Relaxed structures from a DFT study of these cases:
- an O vacancy with added H near the interface of amorphous HfO2 on amorphous InGaZnO4
- an O vacancy near the interface of amorphous HfO2 on amorphous InGaZnO4

They can include metastable forms and reference structures, such as a clean host or a free molecule. Learned potentials proposed many of the starting structures, and made any amorphous part.

A periodic cell (Ga20HHf40In20O159Zn20, charge -1), relaxed in r2SCAN:
260
Lattice="11 0 0 0 11 0 0 0 26.3517" pbc="T T T"
O 7.931 1.087 0.023
O 6.067 8.419 0.056
In 1.734 9.348 0.235
O 4.375 5.724 0.321
O 5.193 0.126 0.451
O 3.456 8.292 0.598
Ga 0.862 4.318 0.723
O 10.374 5.565 0.818
In 9.622 2.102 0.936
Zn 5.25 2.054 1.037
O 0.267 7.937 1.124
Zn 6.98 7.481 1.543
O 7.638 9.807 1.486
O 7.223 5.436 1.591
In 4.898 9.584 1.792
O 0.698 2.764 1.91
In 9.711 9.55 1.863
O 0.776 10.29 1.859
In 1.942 1.056 1.962
O 1.838 5.327 2.016
Zn 7.308 0.604 2.12
In 3.641 6.602 2.061
Ga 9.015 5.502 2.2
O 8.803 7.463 2.211
O 3.702 2.197 2.302
O 6.658 2.423 2.372
Ga 0.709 6.783 2.514
O 9.305 0.789 2.617
O 9.255 3.647 2.603
O 5.339 7.76 2.716
O 3.247 10.442 2.792
Zn 6.298 4.232 2.879
Zn 3.173 3.853 3.133
O 2.082 7.815 3.131
O 4.668 5.115 3.313
O 5.905 10.81 3.399
O 10.469 5.938 3.604
Ga 1.709 9.605 3.584
Zn 4.309 0.893 3.75
In 0.157 3.837 3.742
Zn 8.226 2.464 3.909
O 10.282 9.243 3.927
O 1.251 0.552 4.095
O 7.698 5.854 4.353
In 9.043 7.568 4.472
In 10.205 0.332 4.571
O 1.994 3.882 4.641
In 5.649 6.942 4.611
O 7.167 8.49 4.926
Ga 6.823 10.259 4.88
O 10.179 2.603 5.109
O 6.887 3.225 5.093
O 8.184 0.586 5.178
O 3.577 6.606 5.237
O 3.902 1.219 5.55
O 2.046 9.347 5.469
Ga 7.322 4.824 5.848
In 3.664 4.568 5.892
In 2.022 0.556 6.116
Zn 5.236 2.528 6.122
Ga 2.973 7.948 6.271
O 5.816 5.744 6.369
O 9.884 7.529 6.434
O 10.971 10.758 6.488
O 6.154 10.91 6.466
Zn 0.348 8.819 6.685
Ga 10.613 3.076 6.848
O 4.638 8.546 6.889
Ga 7.706 0.973 7.009
O 0.108 4.787 7.271
O 8.367 4.904 7.369
Ga 9.786 6.083 7.519
Ga 4.839 10.251 7.529
O 0.988 1.972 7.595
O 1.728 7.548 7.574
O 6.447 2.227 7.731
O 9.181 2.188 7.681
Zn 5.653 7.097 7.711
O 3.13 10.862 7.85
O 3.003 4.49 7.99
O 8.5 10.683 8.103
Zn 1.577 5.769 8.286
In 10.425 0.491 8.414
O 7.304 7.326 8.684
Zn 2.199 2.81 8.812
In 7.778 3.469 8.869
O 0.623 9.685 8.873
In 7.625 9.262 9.235
O 5.706 10.508 9.18
O 4.619 6.506 9.304
O 10.513 6.569 9.252
Ga 2.385 10.086 9.334
Zn 5.615 1.508 9.45
Ga 4.225 4.626 9.483
O 4.019 2.694 9.639
Ga 0.035 8.279 9.902
O 3.683 8.968 10.029
O 6.129 4.493 10.133
O 9.263 4.05 10.187
O 2.526 5.579 10.335
O 10.148 1.05 10.417
O 7.317 2.038 10.429
O 9.384 8.841 10.422
In 6.442 6.624 10.523
O 2.131 0.371 10.578
Ga 3.292 7.251 10.624
Ga 9.707 5.729 10.744
O 1.491 3.087 10.75
Ga 5.019 9.863 11.021
O 1.447 8.015 11.082
O 6.569 8.785 11.067
O 5.011 0.771 11.401
In 10.511 2.925 11.41
In 8.26 0.46 11.537
In 3.2 1.921 11.529
Zn 0.534 0.178 11.565
O 8.257 6.412 11.598
Zn 6.708 3.291 11.811
Ga 1.876 4.672 11.86
O 10.994 5.098 11.893
O 4.699 6.812 11.987
H 5.656 0.988 12.132
O 3.633 3.944 12.179
In 8.748 8.485 12.401
O 10.93 9.723 12.625
O 4.413 9.554 12.766
Ga 4.613 5.244 12.928
Ga 0.993 8.18 12.931
O 6.902 1.573 13.002
O 10.698 1.556 12.998
O 2.562 1.066 13.34
O 6.31 4.521 13.268
O 2.016 6.493 13.316
O 10.383 7.296 13.322
Zn 5.593 8.256 13.455
O 1.25 3.858 13.589
Zn 7.854 5.904 13.761
O 7.376 7.782 13.774
Zn 10.071 10.808 13.902
Zn 3.246 10.322 14.045
O 9.291 4.598 14.06
Hf 0.095 5.563 14.12
Hf 1.228 2.067 14.447
O 1.84 8.777 14.548
O 4.256 5.481 14.749
Hf 6.942 1.15 14.902
O 8.624 0.012 15.155
Hf 2.929 7.092 15.185
O 4.687 8.145 15.249
O 5.239 2.324 15.292
O 0.392 0.258 15.397
Hf 5.677 4.287 15.489
O 8.021 2.521 15.838
O 10.71 2.745 15.775
O 7.272 5.395 15.807
O 1.603 5.651 15.805
O 5.745 10.815 15.802
O 10.162 6.047 15.94
O 2.551 2.461 15.975
O 3.078 10.688 15.953
Hf 9.12 4.306 16.177
Hf 9.715 1.144 16.484
Hf 4.224 1.189 16.666
Hf 1.238 9.79 16.669
Hf 5.736 8.973 16.768
O 7.449 8.059 16.923
O 2.331 7.906 17.044
O 10.739 8.297 17.107
O 5.329 4.376 17.395
Hf 0.563 6.456 17.412
Hf 1.72 3.391 17.587
O 10.869 4.322 17.593
O 10.404 10.67 17.715
O 5.013 7.422 17.91
O 5.757 1.503 18.024
O 8.285 4.633 17.994
Hf 6.753 6.11 18.108
Hf 8.987 8.776 18.119
O 9.257 1.993 18.252
O 3.399 2.319 18.342
O 2.158 10.383 18.305
O 4.978 9.978 18.458
O 7.898 10.448 18.468
O 2.101 5.202 18.553
O 0.934 2.078 18.79
Hf 3.481 8.527 19
Hf 5.205 3.254 19.166
O 8.114 7.209 19.183
Hf 9.82 3.765 19.267
O 10.56 6.147 19.272
Hf 9.671 0.434 19.604
O 1.605 7.823 19.642
Hf 6.277 0.291 19.714
O 5.839 5.329 19.702
Hf 2.494 0.868 19.756
O 9.955 9.094 19.903
O 6.817 2.51 20.16
O 4.527 1.287 20.386
Hf 1.356 5.812 20.365
O 8.621 4.759 20.506
O 0.504 0.204 20.616
O 4.223 7.631 20.619
O 2.955 9.956 20.583
O 9.675 2.213 20.717
O 0.379 4.097 20.733
O 4.14 3.856 20.775
O 8.092 0.178 20.86
Hf 9.237 6.643 20.892
Hf 0.743 9.159 21.04
O 2.24 2.048 21.425
O 5.971 9.938 21.396
Hf 4.677 5.75 21.564
Hf 7.542 3.548 21.736
O 0.128 7.062 21.708
O 7.929 7.839 21.821
Hf 0.335 2.289 21.885
O 2.535 5.971 21.955
Hf 4.168 9.256 22.236
Hf 4.124 2.36 22.317
O 6.518 5.221 22.256
Hf 7.899 9.787 22.349
O 10.086 9.563 22.526
O 2.062 8.721 22.573
O 4.027 0.254 22.822
O 8.956 5.621 22.816
O 6.171 2.447 22.874
O 5.083 7.417 23.035
O 8.78 2.867 23.196
O 4.151 4.317 23.179
O 0.59 0.839 23.43
Hf 1.519 6.994 23.439
O 0.435 3.434 23.517
Hf 7.274 6.739 23.54
O 8.53 0.121 23.968
O 7.259 8.788 24.068
O 3.272 2.147 24.286
Hf 9.698 4.437 24.335
Hf 10.407 10.412 24.358
Hf 7.367 1.988 24.547
O 3.979 9.299 24.458
O 6.136 0.327 24.55
O 0.093 6.042 24.567
O 2.947 6.374 24.648
O 5.913 5.878 24.826
Hf 4.142 0.269 24.865
O 0.626 8.637 24.873
Hf 1.2 2.054 24.999
Hf 3.972 4.343 25.146
O 8.512 6.401 25.201
Hf 4.594 7.44 25.25
O 8.174 3.671 25.476
O 5.529 3.09 25.749
Hf 7.293 10.042 25.771
O 10.825 0.755 25.896
O 10.707 3.305 25.892
Hf 10.172 7.273 25.878
O 9.315 9.254 25.879
O 2.227 3.709 25.975
O 2.407 0.418 26.108
Zn 6.78 4.806 26.202

A periodic cell (Ga20HHf40In20O159Zn20, charge +2, net moment 1 μB), relaxed in r2SCAN:
260
Lattice="11 0 0 0 11 0 0 0 26.3517" pbc="T T T"
O 7.871 1 0.056
O 6.069 8.36 0.082
In 1.707 9.282 0.251
O 5.135 0.094 0.515
O 4.377 5.692 0.467
Ga 0.863 4.331 0.722
O 3.447 8.268 0.698
In 9.519 2.166 0.878
O 10.348 5.579 0.872
Zn 5.24 2.024 1.04
O 0.193 7.954 1.116
O 7.596 9.769 1.533
Zn 6.972 7.544 1.63
O 7.176 5.46 1.684
In 1.89 1.039 1.929
In 4.82 9.595 1.882
In 9.695 9.602 1.852
O 0.773 10.278 1.884
O 0.74 2.845 1.991
O 1.819 5.378 1.994
Zn 7.278 0.619 2.069
O 3.648 2.179 2.208
Ga 8.986 5.533 2.24
In 3.616 6.63 2.213
O 8.794 7.489 2.292
O 6.601 2.463 2.428
O 9.288 0.801 2.547
Ga 0.645 6.796 2.487
O 9.195 3.673 2.641
O 5.345 7.773 2.81
Zn 2.93 3.785 2.925
Zn 6.147 4.288 2.882
O 3.211 10.458 2.952
O 1.981 7.845 3.144
O 5.852 10.912 3.402
O 4.47 4.963 3.481
O 10.433 5.969 3.636
Ga 1.605 9.623 3.639
Zn 4.262 1.005 3.741
In 0.098 3.91 3.759
Zn 8.06 2.608 3.916
O 10.32 9.373 3.962
O 1.235 0.684 4.088
In 10.164 0.52 4.498
O 7.64 6.088 4.547
In 9.085 7.679 4.487
O 1.972 4.038 4.608
In 5.751 7.321 4.807
Ga 6.832 10.493 4.869
O 7.279 8.763 5.018
O 6.732 3.417 5.144
O 3.619 6.951 5.082
O 8.137 0.84 5.171
O 10.143 2.742 5.154
O 3.763 1.918 5.359
In 3.655 4.906 5.517
O 1.889 9.385 5.553
In 1.979 0.958 6.048
Ga 7.249 4.972 5.968
Zn 5.393 2.33 6.17
O 5.981 0.243 6.347
Ga 2.98 8.119 6.311
O 10.922 0.069 6.429
O 5.646 5.813 6.381
O 9.953 7.678 6.425
Zn 0.182 9.14 6.566
O 4.735 8.673 6.785
Ga 10.553 3.232 6.881
Ga 7.723 1.155 7.045
O 0.035 4.961 7.234
O 3.328 4.577 7.517
O 8.313 5.081 7.467
Ga 9.732 6.272 7.548
Ga 4.846 10.36 7.498
O 3.115 0.005 7.59
O 0.975 2.198 7.587
O 9.141 2.349 7.729
O 6.449 2.346 7.81
Zn 5.574 7.166 7.783
O 2.158 7.491 7.865
Zn 1.688 5.529 7.974
O 8.462 10.762 8.002
In 10.381 0.629 8.388
O 0.572 9.751 8.684
O 7.108 7.62 8.838
In 7.81 3.525 9.072
Ga 2.306 10.352 9.119
O 5.633 10.65 9.131
Zn 1.952 2.579 9.174
Ga 4.234 4.689 9.198
O 10.261 6.888 9.238
In 7.499 9.538 9.324
O 4.549 6.636 9.355
Zn 5.493 1.665 9.495
O 3.873 2.872 9.554
O 6.096 4.588 9.734
Ga 2.849 7.439 9.695
O 2.362 5.579 9.891
Ga 10.858 8.559 9.926
O 3.536 9.216 9.883
O 2.111 0.75 10.241
O 9.34 4.099 10.345
O 10.368 1.19 10.35
O 7.364 1.928 10.482
In 6.445 6.507 10.521
O 9.28 9.365 10.562
Ga 9.728 5.836 10.687
O 1.339 7.987 10.874
O 1.358 3.244 10.955
Ga 4.727 10.161 11.061
O 6.555 9.479 11.339
O 4.845 1.029 11.369
O 8.316 6.675 11.441
In 8.762 0.619 11.494
Zn 0.773 0.428 11.635
In 3.156 2.199 11.641
Ga 1.916 5.03 11.629
O 0.06 5.408 11.887
In 10.457 3.265 11.978
O 3.554 4.227 12.032
H 6.773 10.167 12.017
Zn 6.307 2.288 12.111
O 5.32 6.716 12.236
In 8.846 8.394 12.51
O 0.258 9.788 12.497
O 4.277 9.525 12.73
Ga 1.163 8.163 12.835
O 7.166 0.651 12.922
Ga 4.836 5.122 12.919
O 10.336 1.409 12.963
O 2.098 6.446 13.146
O 2.216 1.022 13.153
O 6.088 3.794 13.232
Zn 5.595 8.251 13.447
O 10.494 7.452 13.48
O 1.013 3.704 13.642
Zn 3.127 10.373 13.948
Zn 10.176 10.522 13.905
O 9.483 4.387 13.955
O 7.47 8.143 14.006
Hf 0.109 5.586 14.083
O 2.019 8.656 14.52
Hf 1.064 1.961 14.582
O 4.381 5.335 14.728
Hf 6.977 0.84 14.87
O 5.133 1.907 14.956
Hf 3.091 6.971 15.115
Zn 8.238 6.861 15.19
O 8.697 10.827 15.172
Hf 5.77 3.885 15.347
O 4.807 8.072 15.282
O 0.443 10.98 15.355
O 7.572 2.643 15.552
O 1.542 5.698 15.634
O 10.347 2.318 15.704
O 3.106 10.782 15.831
O 7.15 5.294 15.929
O 9.951 5.975 15.887
O 2.349 2.415 16.031
Hf 9.127 3.966 15.979
O 5.841 10.653 15.998
Hf 4.315 1.19 16.647
Hf 9.849 0.575 16.661
Hf 1.565 9.68 16.686
Hf 5.937 8.777 16.799
O 7.697 7.844 16.877
O 2.498 7.735 17.04
O 10.892 8.201 17.042
O 4.905 3.477 17.094
Hf 0.629 6.313 17.331
O 0.016 4.15 17.404
Hf 1.885 3.31 17.778
O 8.472 4.394 17.885
O 5.188 7.193 17.864
O 0.178 10.725 17.888
Hf 6.973 5.895 18.047
O 8.637 10.284 17.99
O 5.773 1.189 18.122
O 9.349 1.761 18.234
Hf 9.269 8.425 18.209
O 2.716 10.172 18.28
O 3.356 2.003 18.437
O 2.131 5.203 18.544
O 5.403 9.591 18.673
O 0.906 2.188 19.039
Hf 3.676 8.312 19.013
Hf 5.226 2.989 19.152
Hf 9.934 3.521 19.154
O 10.586 6.173 19.169
O 5.971 4.862 19.312
O 8.129 7.033 19.251
Hf 9.853 0.241 19.624
O 1.726 7.758 19.688
Hf 2.559 0.649 19.828
Hf 6.212 0.115 19.857
O 10.123 9.022 19.906
O 6.843 2.277 20.215
O 8.701 4.533 20.435
Hf 1.355 5.798 20.367
O 4.549 1.123 20.496
O 8.124 10.804 20.621
O 0.669 0.056 20.664
O 9.726 2.004 20.748
O 0.334 4.108 20.748
O 4.293 7.365 20.658
O 3.065 9.78 20.672
O 4.242 3.752 20.812
Hf 9.254 6.412 20.934
Hf 0.859 9.028 21.105
O 2.308 1.976 21.446
O 5.995 9.844 21.588
Hf 7.534 3.447 21.696
Hf 4.577 5.6 21.72
O 0.129 6.979 21.706
Hf 0.407 2.261 21.845
O 8.008 7.709 21.843
O 2.469 5.818 22.024
O 6.508 5.17 22.14
Hf 4.126 2.263 22.39
Hf 4.191 9.164 22.36
Hf 7.964 9.658 22.362
O 10.122 9.515 22.539
O 2.109 8.573 22.663
O 8.918 5.485 22.816
O 3.993 0.154 22.902
O 6.152 2.375 22.899
O 5.076 7.313 23.141
O 8.693 2.828 23.253
O 4.127 4.233 23.27
O 0.593 0.808 23.434
O 0.404 3.381 23.517
Hf 7.228 6.654 23.538
Hf 1.512 6.865 23.511
O 8.505 0.049 23.958
O 7.294 8.676 24.081
O 3.275 2.07 24.351
Hf 9.679 4.345 24.353
Hf 10.4 10.397 24.359
O 6.107 0.249 24.604
Hf 7.299 1.933 24.586
O 0.043 5.975 24.601
O 3.964 9.21 24.557
O 2.938 6.289 24.737
Hf 4.111 0.193 24.938
O 5.884 5.753 24.879
O 0.589 8.578 24.891
Hf 1.193 2.025 25.002
Hf 4.013 4.295 25.25
O 8.471 6.276 25.214
Hf 4.588 7.363 25.362
O 8.247 3.531 25.639
O 5.579 3.025 25.759
Hf 7.275 9.964 25.781
O 10.777 0.772 25.9
O 10.752 3.312 25.921
Hf 10.117 7.244 25.874
O 9.289 9.227 25.903
O 2.255 3.659 26.034
O 2.353 0.346 26.137
Zn 6.904 4.814 26.242

A periodic cell (Ga20HHf40In20O159Zn20, charge +1), relaxed in r2SCAN:
260
Lattice="11 0 0 0 11 0 0 0 26.3517" pbc="T T T"
O 7.905 1.036 0.052
O 6.066 8.402 0.086
In 1.72 9.333 0.228
O 4.36 5.716 0.44
O 5.182 0.108 0.503
Ga 0.868 4.346 0.732
O 3.438 8.287 0.681
In 9.558 2.152 0.905
O 10.38 5.606 0.863
Zn 5.246 2.042 1.022
O 0.214 7.973 1.125
O 7.627 9.779 1.532
Zn 6.981 7.509 1.586
O 7.184 5.438 1.67
In 4.854 9.584 1.845
In 1.905 1.062 1.929
In 9.705 9.581 1.868
O 0.77 10.303 1.866
O 0.745 2.844 1.986
O 1.831 5.37 2.025
Zn 7.277 0.604 2.08
O 3.672 2.192 2.228
Ga 9.002 5.52 2.21
In 3.626 6.619 2.193
O 8.784 7.463 2.309
O 6.633 2.439 2.387
Ga 0.656 6.8 2.496
O 9.275 0.844 2.628
O 9.23 3.675 2.629
O 5.352 7.753 2.776
Zn 6.183 4.238 2.884
O 3.231 10.474 2.861
Zn 2.997 3.812 2.953
O 2.004 7.837 3.16
O 5.867 10.874 3.428
O 4.535 4.955 3.513
O 10.453 5.946 3.639
Ga 1.655 9.636 3.592
Zn 4.268 0.977 3.736
In 0.12 3.876 3.782
Zn 8.161 2.481 3.864
O 10.324 9.304 3.937
O 1.25 0.644 4.093
O 7.624 5.982 4.525
In 9.097 7.617 4.516
In 10.211 0.4 4.578
O 2.009 4.005 4.622
In 5.764 7.137 4.728
Ga 6.842 10.376 4.878
O 7.25 8.632 5.006
O 6.804 3.237 5.098
O 3.675 6.846 5.07
O 8.187 0.675 5.214
O 10.181 2.655 5.152
O 3.776 1.787 5.418
O 2.092 9.473 5.467
In 3.601 4.83 5.656
Ga 7.255 4.813 5.899
In 2.046 0.673 6.086
Zn 5.47 2.163 6.118
Ga 3.033 8.08 6.223
O 6.026 0.118 6.385
O 5.61 5.555 6.382
O 9.933 7.561 6.455
O 10.994 10.817 6.483
Zn 0.392 8.863 6.718
O 4.77 8.555 6.814
Ga 10.627 3.104 6.892
Ga 7.806 1.015 7.07
O 0.138 4.815 7.283
O 8.369 4.916 7.352
Ga 9.801 6.105 7.53
O 1.824 7.503 7.461
O 1.032 2.012 7.574
Ga 4.922 10.225 7.561
O 9.217 2.2 7.733
O 3.177 4.458 7.723
Zn 5.655 7.028 7.693
O 3.205 10.872 7.738
O 6.508 2.241 7.791
O 8.532 10.642 8.05
Zn 1.678 5.726 8.213
In 10.472 0.477 8.439
O 7.303 7.311 8.623
Zn 2.221 2.794 8.824
O 0.678 9.628 8.777
In 7.794 3.52 8.932
O 10.514 6.607 9.24
In 7.675 9.23 9.226
O 5.791 10.537 9.158
Ga 4.287 4.633 9.336
O 4.617 6.529 9.251
Ga 2.419 10.129 9.25
Zn 5.644 1.551 9.53
O 4.026 2.744 9.596
Ga 0.059 8.296 9.897
O 3.699 8.988 9.938
O 6.143 4.52 10
O 9.375 4.052 10.106
O 2.525 5.548 10.165
O 2.096 0.472 10.398
O 10.197 1.014 10.414
O 9.416 8.892 10.407
O 7.357 2.085 10.527
In 6.445 6.608 10.511
Ga 3.299 7.24 10.549
O 1.488 3.138 10.721
Ga 9.737 5.726 10.721
O 1.491 7.98 11.038
O 6.576 8.767 11.023
Ga 5.036 9.857 10.966
O 4.931 0.772 11.344
In 10.533 2.917 11.415
In 3.147 1.965 11.518
O 8.277 6.424 11.528
Zn 0.646 0.206 11.645
In 8.342 0.468 11.601
Ga 1.882 4.768 11.82
O 10.997 5.087 11.889
O 4.68 6.764 11.93
Zn 6.749 3.202 11.966
H 5.591 0.959 12.105
O 3.563 3.947 12.203
In 8.766 8.423 12.375
O 10.976 9.685 12.575
O 4.417 9.537 12.691
Ga 1.005 8.112 12.884
O 6.685 1.414 13.02
O 10.453 1.516 12.973
Ga 4.595 5.219 12.95
O 2.215 0.989 13.153
O 2.032 6.339 13.193
O 6.301 4.503 13.259
O 10.393 7.269 13.317
Zn 5.58 8.256 13.436
O 1.079 3.743 13.661
O 7.368 7.783 13.751
Zn 3.116 10.321 13.802
Zn 9.92 10.707 13.823
Zn 7.802 5.924 13.926
O 9.234 4.598 14.048
Hf 0.065 5.515 14.118
O 1.942 8.649 14.426
Hf 0.971 1.969 14.5
O 4.296 5.409 14.766
Hf 6.743 1.106 14.947
O 8.471 0.058 15.1
Hf 3.007 7.037 15.152
O 4.764 8.083 15.245
O 0.263 10.995 15.298
O 4.943 2.203 15.353
Hf 5.741 4.109 15.522
O 7.469 2.82 15.623
O 10.278 2.437 15.687
O 1.594 5.681 15.726
O 2.988 10.722 15.655
O 7.223 5.426 15.884
O 10.121 5.924 15.976
O 5.654 10.731 15.966
O 2.214 2.287 16.112
Hf 9.061 4.134 16.129
Hf 9.729 0.678 16.605
Hf 1.443 9.797 16.638
Hf 4.063 1.027 16.764
Hf 5.85 8.844 16.779
O 2.426 7.916 17.019
O 7.531 7.898 16.963
O 10.822 8.282 17.031
Hf 0.584 6.399 17.339
O 5.364 4.295 17.427
O 10.894 4.16 17.546
Hf 1.761 3.351 17.752
O 0.105 10.829 17.834
O 5.041 7.315 17.89
O 8.579 10.354 17.934
O 8.302 4.463 17.997
O 5.71 1.369 18.101
Hf 6.773 5.981 18.072
Hf 9.144 8.459 18.143
O 2.764 10.573 18.11
O 9.298 1.833 18.223
O 3.43 2.325 18.415
O 2.091 5.246 18.538
O 5.345 9.74 18.644
Hf 3.631 8.46 19.037
O 0.958 2.149 19.056
Hf 5.243 3.208 19.196
Hf 9.818 3.575 19.222
O 10.555 6.255 19.188
O 8.075 7.071 19.264
Hf 9.836 0.285 19.576
O 5.861 5.233 19.727
O 1.706 7.84 19.654
Hf 6.183 0.258 19.803
Hf 2.536 0.83 19.822
O 10.074 9.084 19.855
O 6.837 2.443 20.213
Hf 1.325 5.838 20.341
O 4.531 1.233 20.487
O 8.68 4.63 20.509
O 0.646 0.121 20.646
O 3.015 9.904 20.584
O 8.09 10.894 20.578
O 9.71 2.043 20.734
O 0.321 4.135 20.73
O 4.304 7.579 20.67
O 4.178 3.801 20.823
Hf 9.224 6.523 20.918
Hf 0.813 9.102 21.07
O 2.281 2.051 21.493
Hf 4.677 5.691 21.574
O 5.974 9.957 21.564
O 0.126 7.04 21.698
Hf 7.517 3.549 21.76
O 7.971 7.795 21.85
Hf 0.371 2.307 21.86
O 2.525 5.923 21.937
O 6.51 5.218 22.291
Hf 4.182 9.221 22.314
Hf 7.923 9.749 22.331
Hf 4.124 2.346 22.392
O 10.106 9.579 22.512
O 2.1 8.653 22.611
O 8.928 5.58 22.843
O 3.974 0.218 22.891
O 6.166 2.415 22.913
O 5.094 7.402 23.116
O 8.737 2.88 23.236
O 4.15 4.307 23.229
O 0.587 0.855 23.436
Hf 1.538 6.922 23.444
O 0.413 3.435 23.524
Hf 7.245 6.734 23.575
O 8.515 0.13 23.936
O 7.298 8.771 24.081
Hf 10.397 10.435 24.343
O 3.291 2.145 24.358
Hf 9.692 4.412 24.354
O 3.958 9.266 24.538
O 6.12 0.303 24.597
Hf 7.345 1.965 24.573
O 0.079 6.031 24.576
O 2.944 6.336 24.697
Hf 4.126 0.244 24.913
O 5.896 5.843 24.899
O 0.608 8.638 24.871
Hf 1.197 2.068 25.002
Hf 3.997 4.337 25.198
O 8.498 6.362 25.241
Hf 4.575 7.412 25.332
O 8.236 3.595 25.594
O 5.573 3.085 25.766
Hf 7.279 10.009 25.784
O 10.798 0.793 25.901
O 10.741 3.332 25.927
Hf 10.16 7.29 25.858
O 9.304 9.268 25.891
O 2.243 3.708 26.017
O 2.378 0.401 26.131
Zn 6.842 4.796 26.24
